Relaxed structures from a DFT study of a Ge vacancy near the interface of pseudomorphic Si0.75Ge0.25 on Si(001)

They can include metastable forms and reference structures, such as a clean host or a free molecule. Learned potentials proposed many of the starting structures, and made any amorphous part.

A periodic cell (Ge59Si420, charge -1, net moment 1 μB), relaxed in HSE06:
479
Lattice="12.174 12.174 0 -12.174 12.174 0 0 0 32.9198" pbc="T T T"
Si -0.61 1.856 0.694
Ge -1.831 5.473 0.717
Si 1.828 6.682 0.708
Si -6.705 7.925 0.706
Si 5.469 7.926 0.705
Ge -3.054 9.133 0.715
Ge 9.121 9.136 0.713
Ge 0.629 10.306 0.69
Si -7.905 11.565 0.715
Si 4.27 11.565 0.714
Si -4.261 12.771 0.687
Si 7.915 12.773 0.687
Si -0.61 14.028 0.692
Si -9.138 15.204 0.713
Si 3.038 15.206 0.711
Si -5.496 16.461 0.689
Si 6.679 16.461 0.69
Ge -1.831 17.648 0.715
Si 1.831 18.858 0.709
Ge 0.63 22.483 0.692
Ge 0.013 0.028 2.092
Si -1.205 3.632 2.111
Si 2.403 4.849 2.062
Si -6.068 6.109 2.056
Si 6.104 6.11 2.054
Si -2.423 7.307 2.125
Si 1.23 8.476 2.11
Si -7.318 9.738 2.087
Si 4.856 9.738 2.087
Si -3.706 10.977 2.089
Si 8.471 10.98 2.09
Ge 0.013 12.197 2.089
Si -8.517 13.388 2.083
Si 3.661 13.388 2.08
Ge -4.866 14.616 2.084
Ge 7.312 14.617 2.085
Si -1.205 15.805 2.107
Si 2.407 17.024 2.062
Si -2.423 19.485 2.121
Si 1.232 20.653 2.11
Ge 4.246 5.496 3.44
Si -4.264 6.709 3.443
Ge 4.25 17.672 3.444
Si -4.265 18.885 3.436
Si -3.01 3.03 3.486
Si 0.603 4.274 3.468
Si -0.592 7.888 3.482
Si -9.133 9.138 3.47
Si 3.041 9.134 3.467
Si -5.507 10.349 3.464
Si 6.668 10.354 3.462
Ge -1.87 11.565 3.499
Ge 10.304 11.572 3.504
Si -10.309 12.783 3.477
Si 1.867 12.783 3.469
Si -6.708 13.967 3.467
Si 5.47 13.969 3.464
Si -3.011 15.202 3.479
Si 0.604 16.45 3.461
Si -0.592 20.069 3.478
Si 3.61 7.319 4.845
Si -4.881 8.515 4.796
Si 7.292 8.517 4.79
Si -1.201 9.703 4.831
Si -9.707 10.972 4.835
Si 2.471 10.972 4.825
Si -6.09 12.17 4.844
Si 6.088 12.176 4.844
Si 3.612 19.499 4.847
Si -1.199 21.885 4.831
Ge 1.209 2.433 4.883
Ge -3.641 4.879 4.866
Si 0.008 6.074 4.868
Si -2.456 13.415 4.896
Si 9.716 13.42 4.908
Ge 1.209 14.607 4.87
Ge -7.308 15.799 4.881
Ge 4.87 15.798 4.881
Ge -3.642 17.054 4.853
Si 0.006 18.253 4.857
Si 1.828 6.677 6.237
Ge -6.695 7.888 6.22
Ge 5.479 7.882 6.211
Ge -3.041 9.079 6.211
Ge 0.623 10.362 6.221
Si -7.913 11.612 6.215
Si 4.262 11.616 6.208
Si -4.291 12.81 6.224
Si 7.88 12.818 6.237
Si 1.823 18.859 6.227
Ge -3.041 21.257 6.201
Ge 0.619 22.535 6.237
Si -0.643 1.824 6.287
Si 3.032 3.046 6.3
Si -1.788 5.463 6.267
Si -0.642 13.999 6.27
Si 3.03 15.221 6.288
Si -5.468 16.427 6.264
Si 6.704 16.427 6.276
Si -1.789 17.637 6.25
Si 2.441 4.875 7.643
Si -2.453 7.248 7.631
Si 1.21 8.496 7.589
Ge -7.293 9.788 7.627
Ge 4.883 9.786 7.61
Ge -3.63 10.979 7.625
Ge 8.539 10.975 7.622
Si 0 12.196 7.635
Si -8.513 13.397 7.636
Si 3.647 13.397 7.628
Si -4.87 14.612 7.612
Si 7.291 14.615 7.64
Si -1.217 15.824 7.636
Si 2.425 17.051 7.619
Si -6.086 18.225 7.632
Si 6.073 18.224 7.639
Si -2.452 19.425 7.611
Si 1.201 20.661 7.6
Si 0 0.025 7.658
Si -1.216 3.65 7.658
Si 0.62 4.267 9.018
Si 4.281 5.439 9.009
Si -4.275 6.647 8.986
Ge -0.619 7.923 9.015
Ge 3.004 9.146 9.013
Si 6.715 10.35 9.017
Si -5.455 10.367 9.026
Si -1.789 11.59 9.028
Si 10.377 11.566 9.038
Si -10.337 12.8 9.004
Si 1.817 12.808 8.991
Si -6.686 14.032 8.989
Si 5.457 14.03 9
Si -3.056 15.2 8.984
Si 9.119 15.201 9.013
Si 0.617 16.439 8.993
Si 4.248 17.612 8.998
Si -4.255 18.818 8.973
Ge -0.631 20.063 9.02
Ge 2.997 21.307 9.024
Si -3.635 17.028 10.344
Si 1.271 2.454 10.374
Si -3.708 4.84 10.368
Si 0.024 6.08 10.396
Ge 3.666 7.269 10.42
Ge -4.87 8.499 10.394
Ge 7.333 8.492 10.385
Si -1.224 9.777 10.419
Si -9.791 10.986 10.395
Si 2.361 10.995 10.377
Ge -6.022 12.228 10.407
Ge 6.112 12.198 10.389
Si -2.382 13.417 10.366
Si 9.734 13.38 10.378
Si 1.19 14.613 10.356
Si -7.266 15.818 10.408
Si 4.822 15.816 10.407
Si -0.04 18.2 10.404
Ge 3.625 19.416 10.435
Si -1.218 21.921 10.421
Ge -1.866 5.51 11.741
Ge -0.573 1.794 11.752
Si 1.803 6.694 11.802
Si -6.699 7.857 11.805
Si 5.513 7.868 11.805
Si -3.043 9.171 11.788
Si 0.58 10.413 11.783
Ge -7.932 11.591 11.77
Ge 4.206 11.583 11.772
Si -4.153 12.844 11.79
Si 7.958 12.778 11.797
Ge -0.687 14.284 11.832
Si -9.101 15.24 11.767
Si 2.966 15.222 11.761
Si -5.413 16.437 11.754
Si 6.657 16.417 11.761
Ge -1.781 17.351 11.84
Si 1.743 18.809 11.797
Si -3.003 21.26 11.8
Si 0.611 22.502 11.784
Si -2.518 7.333 13.145
Si 1.215 8.562 13.119
Si -0.037 12.272 13.117
Si 7.314 14.613 13.128
Si -4.543 14.736 13.143
Si -2.426 19.369 13.104
Si 1.219 20.67 13.138
Ge -1.217 3.659 13.18
Si 2.458 4.879 13.152
Ge -7.295 9.711 13.19
Ge 4.88 9.712 13.186
Si 8.557 10.933 13.15
Si -3.628 10.995 13.158
Si -12.122 12.139 13.169
Si 3.576 13.422 13.152
Si -8.456 13.454 13.159
Si 2.164 16.948 13.165
Si -6.046 18.23 13.163
Si 5.992 18.196 13.17
Si 0.656 4.262 14.521
Si 4.285 5.482 14.522
Si -4.333 6.683 14.52
Ge -0.643 7.951 14.507
Si -5.432 10.366 14.544
Si -1.799 11.591 14.513
Si 10.378 11.551 14.515
Si -10.278 12.766 14.511
Si 1.787 12.755 14.516
Ge 5.455 14.001 14.521
Ge -6.51 14.068 14.501
Si 9.085 15.244 14.536
Si -2.588 15.433 14.516
Ge 0.106 16.282 14.539
Si 4.088 17.592 14.508
Si -4.23 18.871 14.527
Ge -0.636 20.066 14.533
Si 3.008 21.27 14.547
Si 3.008 9.107 14.551
Si 6.744 10.356 14.55
Ge 1.251 2.42 15.913
Si -3.68 4.887 15.901
Ge 0.016 6.078 15.923
Si 3.663 7.295 15.899
Si -4.877 8.521 15.895
Si 7.329 8.519 15.896
Si -1.234 9.789 15.914
Si -9.729 10.943 15.894
Si 2.415 10.947 15.891
Si -6.053 12.175 15.909
Si 6.081 12.151 15.916
Ge 9.721 13.39 15.904
Ge -2.397 13.453 15.897
Ge 1.176 14.571 15.945
Si -7.254 15.863 15.91
Si 4.831 15.852 15.911
Si -3.577 17.076 15.907
Si 3.616 19.444 15.895
Si -1.225 21.931 15.916
Si -0.044 18.235 15.954
Si -6.716 7.906 17.244
Si -0.608 1.829 17.304
Si -1.858 5.468 17.282
Si 1.869 6.699 17.3
Si 5.493 7.92 17.254
Si -3.051 9.133 17.263
Si 9.131 9.14 17.282
Si 0.603 10.352 17.278
Si -7.902 11.568 17.251
Si 4.242 11.554 17.26
Si -4.26 12.802 17.281
Si 7.875 12.773 17.298
Si -9.065 15.228 17.283
Si 3.045 15.228 17.294
Si -5.424 16.45 17.257
Si 6.67 16.452 17.262
Si -1.836 17.696 17.349
Si 1.81 18.845 17.276
Si 0.61 22.532 17.264
Si -0.606 13.959 17.385
Si -1.226 3.655 18.647
Si 2.46 4.865 18.647
Si -6.096 6.099 18.631
Si -2.437 7.31 18.632
Si 1.225 8.526 18.639
Si -7.307 9.737 18.616
Si 4.867 9.736 18.628
Si -3.649 10.962 18.63
Si 8.511 10.956 18.649
Si -12.172 12.171 18.644
Si -8.502 13.387 18.633
Si 3.646 13.384 18.632
Si -4.863 14.623 18.64
Si 7.284 14.622 18.63
Si -6.063 18.271 18.623
Si 1.211 20.695 18.623
Si 0.003 12.136 18.699
Si -1.221 15.834 18.67
Si 2.429 17.043 18.656
Si -2.442 19.515 18.685
Si 0.615 4.263 19.994
Si 4.286 5.481 19.997
Si -4.266 6.704 19.993
Si -0.606 7.909 19.994
Si -9.133 9.133 19.984
Si 3.048 9.133 20.002
Si -5.481 10.348 19.984
Si 6.685 10.347 20.004
Si -1.837 11.542 20.026
Si 10.345 11.566 20.003
Si -10.339 12.787 19.992
Si 1.837 12.776 20.02
Si -6.686 14.002 20.001
Si 5.469 14.002 19.999
Si -3.046 15.22 20.018
Si 9.117 15.218 19.998
Si 0.607 16.439 20.022
Si 4.259 17.66 20.003
Si -4.269 18.887 20.021
Si -0.6 20.105 20.016
Si 1.219 2.436 21.355
Si -3.658 4.875 21.355
Si 0.004 6.086 21.357
Si 3.66 7.304 21.359
Si -4.872 8.527 21.356
Si 7.293 8.531 21.379
Si -1.222 9.721 21.375
Si -9.737 10.958 21.353
Si 2.446 10.953 21.375
Si -6.082 12.171 21.356
Si 6.084 12.177 21.362
Si -2.438 13.386 21.37
Si 9.733 13.394 21.36
Si 1.219 14.607 21.372
Si -7.298 15.827 21.362
Si 4.865 15.83 21.361
Si -3.657 17.05 21.371
Si 0.002 18.271 21.372
Si 3.65 19.488 21.358
Si -1.215 21.925 21.374
Si -0.61 1.829 22.717
Si 3.044 3.048 22.718
Si -1.827 5.478 22.716
Si 1.83 6.696 22.718
Si -6.697 7.918 22.719
Si 5.473 7.917 22.735
Si -3.049 9.121 22.731
Si 9.129 9.135 22.73
Si 0.609 10.345 22.726
Si -7.912 11.567 22.716
Si 4.266 11.567 22.734
Si -4.262 12.777 22.727
Si 7.911 12.782 22.723
Si -0.61 13.997 22.728
Si 3.044 15.222 22.728
Si -5.478 16.435 22.731
Si 6.694 16.436 22.72
Si -1.827 17.657 22.727
Si 1.829 18.879 22.727
Si 0.613 22.532 22.726
Si 0 0.008 24.085
Si -1.218 3.653 24.08
Si 2.434 4.871 24.081
Si -6.089 6.089 24.08
Si 6.085 6.088 24.09
Si -2.437 7.296 24.086
Si 1.219 8.52 24.085
Si -7.304 9.743 24.081
Si 4.87 9.742 24.095
Si -3.652 10.953 24.089
Si 8.521 10.96 24.09
Si -0.001 12.172 24.087
Si -8.522 13.394 24.078
Si 3.652 13.395 24.088
Si -4.87 14.605 24.086
Si 7.304 14.61 24.082
Si -1.218 15.827 24.086
Si 2.435 17.049 24.086
Si -2.436 19.481 24.088
Si 1.218 20.704 24.087
Si -3.044 3.042 25.443
Si 0.608 4.264 25.442
Si 4.258 5.478 25.446
Si -4.263 6.69 25.446
Si -0.61 7.911 25.444
Si -9.129 9.136 25.444
Si 3.041 9.133 25.449
Si -5.48 10.346 25.446
Si -1.826 11.565 25.449
Si 10.349 11.57 25.448
Si -10.347 12.79 25.444
Si 1.825 12.786 25.447
Si -6.698 13.999 25.443
Si 5.479 14.001 25.446
Si -3.044 15.215 25.447
Si 0.608 16.439 25.446
Si 4.262 17.655 25.444
Si -4.26 18.869 25.449
Si -0.609 20.091 25.447
Si 6.697 10.348 25.452
Si 1.218 2.441 26.806
Si -3.656 4.864 26.807
Si -0.002 6.087 26.807
Si 3.65 7.305 26.804
Si -4.869 8.519 26.804
Si 7.307 8.521 26.809
Si -1.217 9.738 26.807
Si -9.738 10.963 26.804
Si 2.433 10.96 26.807
Si -6.09 12.173 26.806
Si 6.085 12.175 26.808
Si -2.435 13.392 26.811
Si 9.739 13.394 26.81
Si 1.217 14.613 26.808
Si -7.306 15.825 26.804
Si 4.87 15.827 26.804
Si -3.655 17.04 26.808
Si -0.002 18.264 26.808
Si 3.652 19.482 26.802
Si -1.217 21.916 26.808
Si -0.607 1.831 28.169
Si 3.045 3.047 28.168
Si -1.83 5.473 28.166
Si 1.826 6.698 28.166
Si -6.696 7.91 28.162
Si 5.478 7.91 28.163
Si -3.045 9.131 28.168
Si 9.132 9.133 28.17
Si 0.609 10.349 28.167
Si -7.916 11.568 28.169
Si 4.258 11.567 28.17
Si -4.266 12.782 28.167
Si 7.91 12.783 28.168
Si -0.608 14.004 28.171
Si 3.045 15.22 28.166
Si -5.483 16.431 28.168
Si 6.692 16.43 28.169
Si -1.829 17.649 28.168
Si 1.828 18.874 28.165
Si 0.612 22.525 28.165
Si 0.005 0.003 29.525
Si -1.218 3.654 29.536
Si 2.436 4.874 29.526
Si 6.078 6.083 29.526
Si -2.442 7.3 29.523
Si 1.22 8.525 29.527
Si -7.302 9.735 29.52
Si 4.872 9.735 29.52
Si -3.654 10.959 29.529
Si 8.521 10.96 29.531
Si 0.004 12.176 29.527
Si -8.522 13.396 29.531
Si 3.652 13.396 29.532
Si -4.876 14.605 29.531
Si 7.298 14.605 29.532
Si -1.218 15.828 29.537
Si 2.437 17.048 29.525
Si 6.078 18.257 29.525
Si -2.44 19.475 29.524
Si 1.222 20.7 29.526
Si 0.615 4.265 30.89
Si 4.255 5.48 30.898
Si -4.273 6.695 30.882
Si -0.612 7.907 30.875
Si -9.12 9.126 30.887
Si 3.053 9.125 30.887
Si -5.484 10.349 30.887
Si 6.691 10.35 30.886
Si -1.824 11.573 30.884
Si 10.353 11.575 30.884
Si -10.346 12.784 30.893
Si 1.828 12.784 30.893
Si -6.701 14.001 30.901
Si 5.474 14.001 30.901
Si -3.051 15.213 30.891
Si 9.124 15.213 30.892
Si 0.617 16.439 30.89
Si 4.256 17.653 30.897
Si -4.272 18.87 30.881
Si -0.609 20.082 30.876
Si -3.68 4.865 32.237
Si 0.018 6.097 32.245
Si -4.901 8.514 32.24
Si 7.274 8.515 32.24
Si -1.223 9.734 32.218
Si -9.699 10.961 32.239
Si 2.474 10.96 32.238
Si -3.681 17.04 32.237
Si 0.02 18.272 32.245
Si -1.22 21.91 32.218
Si 1.219 2.438 32.254
Si 3.648 7.304 32.266
Si -6.089 12.171 32.257
Si 6.086 12.17 32.258
Si -2.432 13.391 32.259
Si 9.744 13.392 32.259
Si 1.22 14.612 32.254
Si -7.32 15.827 32.264
Si 4.856 15.827 32.263
Si 3.65 19.478 32.265

A periodic cell (Ge59Si420, charge -2), relaxed in HSE06:
479
Lattice="12.174 12.174 0 -12.174 12.174 0 0 0 32.9198" pbc="T T T"
Si -0.616 1.851 0.698
Ge -1.837 5.471 0.719
Si 1.824 6.68 0.712
Si -6.713 7.921 0.713
Si 5.464 7.924 0.71
Ge -3.06 9.132 0.718
Ge 9.114 9.134 0.722
Ge 0.624 10.306 0.694
Si -7.912 11.558 0.724
Si 4.264 11.564 0.721
Si -4.266 12.769 0.692
Si 7.907 12.772 0.695
Si -0.616 14.026 0.697
Si -9.144 15.197 0.72
Si 3.031 15.203 0.716
Si -5.5 16.457 0.695
Si 6.67 16.458 0.695
Ge -1.836 17.645 0.72
Si 1.824 18.853 0.714
Ge 0.624 22.478 0.698
Ge 0.002 0.021 2.098
Si -1.216 3.628 2.113
Si 2.397 4.844 2.066
Si -6.084 6.102 2.064
Si 6.098 6.106 2.06
Si -2.434 7.304 2.128
Si 1.222 8.474 2.113
Si -7.331 9.729 2.1
Si 4.849 9.736 2.094
Si -3.714 10.974 2.096
Si 8.458 10.978 2.1
Ge 0.003 12.196 2.096
Si -8.528 13.377 2.095
Si 3.648 13.386 2.088
Ge -4.874 14.612 2.092
Ge 7.295 14.615 2.095
Si -1.214 15.802 2.115
Si 2.394 17.018 2.069
Si -2.431 19.48 2.129
Si 1.221 20.645 2.118
Ge 4.239 5.491 3.446
Si -4.277 6.703 3.445
Si -4.272 18.88 3.446
Si -3.023 3.025 3.489
Si 0.593 4.269 3.468
Si -0.603 7.889 3.484
Si 3.03 9.134 3.472
Si -5.517 10.345 3.471
Si 6.654 10.354 3.478
Ge -1.88 11.564 3.509
Ge 10.294 11.565 3.513
Si -10.323 12.767 3.489
Si 1.854 12.783 3.48
Si -6.717 13.961 3.474
Si 5.451 13.969 3.48
Si -3.02 15.198 3.49
Si 0.591 16.444 3.473
Ge 4.231 17.664 3.457
Si -0.602 20.06 3.49
Si 3.025 21.297 3.485
Si 3.598 7.316 4.846
Si -4.897 8.505 4.799
Si 7.285 8.512 4.8
Si -1.212 9.701 4.839
Si 2.456 10.97 4.834
Si -1.211 21.875 4.843
Ge 1.196 2.428 4.882
Ge -3.659 4.872 4.869
Si -0.009 6.071 4.865
Si -9.73 10.951 4.854
Si -6.101 12.165 4.854
Si 6.063 12.177 4.862
Si -2.469 13.413 4.911
Si 9.702 13.415 4.911
Ge 1.19 14.603 4.889
Ge -7.315 15.793 4.89
Ge 4.84 15.792 4.907
Ge -3.651 17.049 4.868
Si -0.011 18.243 4.876
Si 3.584 19.48 4.87
Si 1.81 6.676 6.232
Ge -6.713 7.873 6.223
Ge 5.466 7.881 6.212
Ge -3.056 9.069 6.211
Ge 0.61 10.365 6.233
Si -7.93 11.602 6.218
Si 4.231 11.625 6.233
Si -4.304 12.807 6.239
Si 7.865 12.815 6.242
Ge -3.048 21.248 6.219
Si -0.655 1.818 6.287
Si 3.017 3.041 6.299
Si -1.804 5.456 6.266
Si -0.66 13.996 6.295
Si 2.996 15.22 6.326
Si -5.477 16.419 6.279
Si 6.686 16.421 6.285
Si -1.803 17.628 6.275
Si 1.796 18.837 6.265
Ge 0.598 22.504 6.269
Si 2.417 4.874 7.634
Si -2.469 7.237 7.632
Si 1.197 8.491 7.591
Ge -7.317 9.77 7.625
Ge 4.87 9.785 7.61
Ge -3.647 10.964 7.626
Ge 8.526 10.973 7.628
Si -8.529 13.39 7.633
Si -4.875 14.609 7.638
Si 7.273 14.609 7.646
Si -6.105 18.225 7.634
Si -2.465 19.416 7.638
Si -0.013 0.02 7.659
Si -1.232 3.642 7.657
Si -0.015 12.193 7.659
Si 3.601 13.399 7.673
Si -1.241 15.816 7.672
Si 2.374 17.033 7.683
Si 6.051 18.215 7.65
Si 1.159 20.621 7.654
Si 0.604 4.259 9.015
Si 4.252 5.44 8.996
Si -4.291 6.64 8.989
Ge -0.633 7.91 9.014
Ge 2.993 9.142 9.011
Si -5.48 10.348 9.016
Si 6.698 10.354 9.019
Si -1.81 11.571 9.031
Si 10.368 11.565 9.039
Si -10.351 12.794 9.005
Si -6.707 14.022 8.988
Si 5.438 14.03 9.01
Si -3.065 15.192 9.033
Si 9.105 15.197 9.014
Si 4.226 17.605 9.017
Si -4.281 18.819 8.98
Ge 2.978 21.295 9.033
Si 1.764 12.829 9.063
Si 0.558 16.411 9.085
Ge -0.667 20 9.109
Si 1.252 2.447 10.372
Si -3.719 4.834 10.372
Si 0.016 6.07 10.395
Ge 3.655 7.267 10.417
Ge -4.883 8.492 10.396
Ge 7.316 8.502 10.388
Si -1.232 9.759 10.42
Si -9.809 10.98 10.397
Si 2.355 10.982 10.383
Ge -6.055 12.201 10.39
Ge 6.099 12.201 10.395
Si -2.404 13.374 10.387
Si 9.723 13.378 10.382
Si -7.314 15.816 10.386
Si 4.801 15.808 10.422
Si -3.691 17.036 10.366
Si -1.23 21.927 10.429
Si 1.091 14.604 10.494
Ge 3.601 19.411 10.45
Si -0.116 18.124 10.558
Ge -1.873 5.506 11.743
Si -5.482 16.422 11.733
Ge -0.585 1.791 11.754
Si 3.052 3.051 11.763
Si 1.804 6.668 11.802
Si -6.711 7.857 11.811
Si 5.5 7.868 11.806
Si -3.053 9.167 11.789
Si 9.138 9.162 11.797
Si 0.595 10.345 11.781
Ge -7.95 11.58 11.768
Ge 4.198 11.583 11.778
Si -4.205 12.822 11.769
Si 7.941 12.805 11.801
Si 2.952 15.225 11.794
Si 6.644 16.425 11.768
Si 1.737 18.799 11.838
Si 0.6 22.502 11.791
Ge -0.804 14.146 12.011
Ge -1.99 17.427 12.024
Si -2.505 7.336 13.146
Si 1.231 8.523 13.124
Si -0.013 12.155 13.132
Si 7.308 14.631 13.136
Si -4.549 14.739 13.086
Si -2.485 19.503 13.136
Ge -1.218 3.659 13.183
Si 2.462 4.863 13.152
Ge -7.294 9.714 13.193
Ge 4.88 9.715 13.188
Si -3.627 10.997 13.153
Si 8.54 10.979 13.162
Si -12.124 12.142 13.173
Si -8.456 13.448 13.153
Si 3.576 13.418 13.165
Si 2.246 16.973 13.214
Si -6.05 18.232 13.155
Si 6.02 18.213 13.18
Si 1.216 20.679 13.152
Si -2.324 15.586 13.956
Si 0.659 4.26 14.521
Si 4.29 5.48 14.518
Si -4.31 6.694 14.525
Ge -0.634 7.948 14.51
Si -5.425 10.371 14.54
Si -1.799 11.576 14.525
Si 10.378 11.562 14.522
Si 1.79 12.748 14.527
Si -10.274 12.768 14.508
Ge 5.457 14.008 14.53
Ge -6.496 14.071 14.466
Si 9.087 15.251 14.541
Ge 0.232 16.335 14.532
Si 4.147 17.615 14.528
Si -4.252 18.903 14.541
Si 3.015 9.104 14.556
Si 6.737 10.37 14.557
Ge -0.633 20.08 14.55
Si 3.014 21.276 14.553
Ge -2.345 13.609 15.687
Si -3.451 17.018 15.704
Ge 1.269 2.424 15.912
Si -3.665 4.896 15.907
Ge 0.026 6.077 15.924
Si 3.674 7.294 15.898
Si -4.861 8.532 15.896
Si 7.318 8.539 15.908
Si -1.23 9.783 15.919
Si 2.428 10.947 15.896
Si -9.712 10.954 15.896
Si -6.022 12.196 15.893
Si 6.085 12.162 15.924
Ge 9.732 13.401 15.91
Ge 1.224 14.597 15.941
Si -7.218 15.863 15.89
Si 4.859 15.861 15.926
Si 3.643 19.462 15.906
Si -1.213 21.947 15.925
Si 0.022 18.254 15.958
Si -5.316 16.453 17.145
Si -6.692 7.922 17.25
Si -7.872 11.583 17.239
Si -4.169 12.861 17.172
Si -0.592 1.838 17.305
Si -1.844 5.474 17.288
Si 1.88 6.703 17.299
Si 5.497 7.924 17.261
Si -3.038 9.138 17.268
Si 9.139 9.144 17.281
Si 0.609 10.357 17.275
Si 4.252 11.555 17.269
Si 7.886 12.777 17.302
Si -0.612 13.978 17.31
Si -9.034 15.237 17.269
Si 3.076 15.225 17.303
Si 6.693 16.457 17.272
Si -1.819 17.683 17.274
Si 1.84 18.878 17.292
Si 0.627 22.546 17.269
Si 2.482 4.868 18.637
Si -6.081 6.108 18.633
Si -2.428 7.315 18.636
Si 1.234 8.532 18.635
Si 4.876 9.738 18.635
Si -7.285 9.757 18.612
Si -3.621 11.013 18.577
Si -12.156 12.182 18.648
Si -8.481 13.397 18.623
Si 3.669 13.388 18.642
Si -4.823 14.635 18.576
Si 7.302 14.625 18.638
Si -1.206 15.839 18.625
Si -6.009 18.246 18.564
Si -2.421 19.493 18.644
Si 1.237 20.716 18.634
Si -1.21 3.662 18.651
Si 8.524 10.958 18.65
Si 0.005 12.168 18.658
Si 2.447 17.051 18.651
Si -3.04 3.048 20.002
Si 0.636 4.269 19.99
Si 4.33 5.478 19.961
Si -4.253 6.71 19.996
Si -0.594 7.915 19.993
Si 3.056 9.137 20.002
Si -9.109 9.154 19.988
Si 6.698 10.349 20.006
Si -5.446 10.381 19.954
Si -1.82 11.559 20
Si 10.358 11.571 20.002
Si -10.318 12.798 19.988
Si 1.838 12.785 20.002
Si -6.645 14.018 19.961
Si 5.488 14.003 20.007
Si -3.026 15.228 19.984
Si 0.613 16.442 19.998
Si 4.273 17.666 20.002
Si -4.246 18.884 19.994
Si -0.591 20.102 19.995
Si 3.686 7.298 21.336
Si -4.854 8.551 21.338
Si -6.061 12.19 21.335
Si -2.424 13.398 21.348
Si -7.272 15.83 21.339
Si -3.639 17.05 21.35
Si 1.236 2.443 21.353
Si -3.645 4.88 21.357
Si 0.02 6.091 21.353
Si 7.311 8.525 21.363
Si -1.211 9.737 21.359
Si -9.719 10.972 21.355
Si 2.449 10.963 21.365
Si 6.099 12.178 21.366
Si 9.747 13.396 21.362
Si 1.226 14.616 21.357
Si 4.878 15.835 21.361
Si 0.014 18.272 21.356
Si 3.666 19.498 21.354
Si -1.204 21.92 21.363
Si -0.594 1.833 22.715
Si -1.812 5.482 22.714
Si 1.853 6.697 22.705
Si -6.679 7.933 22.707
Si 5.488 7.917 22.723
Si -3.035 9.133 22.72
Si 0.617 10.352 22.718
Si -7.889 11.583 22.706
Si 4.272 11.571 22.727
Si -4.245 12.787 22.714
Si 7.925 12.784 22.727
Si -0.601 14.004 22.716
Si -9.106 15.228 22.704
Si 3.05 15.226 22.72
Si -5.46 16.44 22.716
Si 6.705 16.441 22.721
Si -1.815 17.66 22.714
Si 1.839 18.883 22.717
Si -3.033 21.309 22.721
Si 0.624 22.534 22.717
Si 0.01 0.008 24.081
Si -1.208 3.657 24.079
Si 2.449 4.873 24.073
Si -6.077 6.101 24.073
Si -2.427 7.305 24.078
Si 1.232 8.522 24.072
Si 4.878 9.742 24.084
Si -7.292 9.754 24.073
Si -3.642 10.962 24.08
Si 8.532 10.958 24.087
Si 0.006 12.178 24.08
Si -8.507 13.402 24.072
Si 3.658 13.4 24.082
Si -4.858 14.611 24.077
Si 7.313 14.613 24.082
Si -1.209 15.831 24.077
Si 2.443 17.054 24.078
Si -6.077 18.262 24.08
Si -2.426 19.48 24.081
Si 1.227 20.706 24.08
Si -3.035 3.045 25.442
Si 0.62 4.266 25.437
Si 4.27 5.481 25.441
Si -4.252 6.696 25.441
Si -0.598 7.914 25.436
Si -9.119 9.142 25.436
Si 3.05 9.135 25.442
Si 6.703 10.348 25.446
Si -5.47 10.353 25.441
Si -1.819 11.569 25.445
Si 10.358 11.57 25.446
Si -10.336 12.793 25.437
Si 1.831 12.789 25.442
Si -6.686 14.005 25.439
Si 5.485 14.004 25.442
Si -3.035 15.219 25.441
Si 0.615 16.442 25.44
Si 4.27 17.662 25.436
Si -4.252 18.87 25.443
Si -0.601 20.093 25.442
Si 1.224 2.441 26.803
Si -3.65 4.868 26.804
Si 0.005 6.089 26.803
Si 3.656 7.306 26.8
Si -4.863 8.523 26.801
Si 7.311 8.521 26.805
Si -1.211 9.739 26.802
Si -9.733 10.965 26.8
Si 2.438 10.962 26.802
Si -6.084 12.177 26.803
Si 6.088 12.176 26.805
Si -2.43 13.394 26.808
Si 9.744 13.395 26.808
Si 1.221 14.616 26.804
Si -7.299 15.827 26.802
Si 4.874 15.832 26.799
Si -3.65 17.041 26.805
Si 0.003 18.265 26.805
Si 3.657 19.486 26.797
Si -1.212 21.916 26.806
Si -0.602 1.832 28.169
Si -1.825 5.475 28.165
Si 1.831 6.699 28.164
Si -6.691 7.912 28.159
Si 5.481 7.91 28.162
Si -3.039 9.133 28.165
Si 9.134 9.133 28.169
Si 0.614 10.351 28.164
Si -7.911 11.569 28.168
Si 4.261 11.568 28.168
Si -4.261 12.784 28.167
Si 7.913 12.784 28.167
Si -0.604 14.006 28.169
Si -9.124 15.221 28.166
Si 3.049 15.223 28.163
Si -5.478 16.432 28.169
Si 6.695 16.433 28.167
Si -1.825 17.65 28.166
Si 1.832 18.876 28.162
Si 0.616 22.526 28.164
Si -1.218 3.653 29.536
Si 2.437 4.873 29.527
Si 6.078 6.082 29.528
Si -2.441 7.3 29.523
Si 1.221 8.525 29.526
Si -7.302 9.735 29.52
Si 4.872 9.735 29.52
Si -3.654 10.958 29.529
Si 8.521 10.96 29.531
Si -12.169 12.176 29.527
Si 0.005 12.176 29.526
Si -8.522 13.395 29.532
Si 3.652 13.397 29.529
Si -4.876 14.604 29.533
Si 7.298 14.605 29.532
Si -1.218 15.828 29.537
Si 2.437 17.049 29.524
Si 6.078 18.258 29.525
Si -2.44 19.474 29.525
Si 1.222 20.7 29.527
Si 0.615 4.264 30.892
Si 4.254 5.477 30.901
Si -4.274 6.695 30.883
Si -0.612 7.907 30.876
Si -9.121 9.124 30.889
Si 3.053 9.124 30.889
Si -5.485 10.347 30.889
Si 6.689 10.349 30.889
Si -1.824 11.573 30.885
Si 10.35 11.574 30.887
Si -10.347 12.782 30.895
Si 1.827 12.784 30.893
Si -6.702 13.999 30.905
Si 5.472 14 30.902
Si -3.051 15.212 30.893
Si 9.122 15.212 30.893
Si 0.616 16.439 30.89
Si 4.254 17.653 30.898
Si -4.273 18.869 30.884
Si -0.611 20.082 30.878
Si -3.687 4.864 32.24
Si 0.015 6.096 32.246
Si -4.907 8.511 32.245
Si 7.27 8.513 32.244
Si -1.226 9.733 32.22
Si -9.704 10.957 32.243
Si 2.471 10.959 32.241
Si -3.685 17.037 32.24
Si 0.015 18.27 32.247
Si -1.226 21.908 32.223
Si 1.215 2.435 32.257
Si 3.645 7.302 32.269
Si -6.094 12.166 32.263
Si 6.081 12.169 32.261
Si -2.437 13.39 32.262
Si 9.736 13.39 32.263
Si 1.215 14.61 32.256
Si -7.324 15.822 32.27
Si 4.849 15.825 32.265
Si 3.644 19.475 32.269
